Relaxed surfaces of YFeSi (P4/nmm)

Miller indices refer to the conventional cell with roughly a = 4.0 Å, c = 6.8 Å. A slab's termination, or an adsorbate's site, needn't be the most stable one. Unless it was free, the lattice is the bulk crystal's, which may come from another functional.

A (001) slab (4 Fe, 4 Si and 4 Y atoms, net moment 10.4 μB), relaxed in r2SCAN:
12
Lattice="3.9291 0 0 0 3.9291 0 0 0 27.2189" pbc="T T F"
Y 2.947 2.947 7.706
Si 0.982 0.982 8.52
Fe 2.947 0.982 10.023
Fe 0.982 2.947 10.023
Si 2.947 2.947 11.558
Y 0.982 0.982 12.438
Y 2.947 2.947 14.781
Si 0.982 0.982 15.661
Fe 2.947 0.982 17.196
Fe 0.982 2.947 17.196
Si 2.947 2.947 18.699
Y 0.982 0.982 19.513
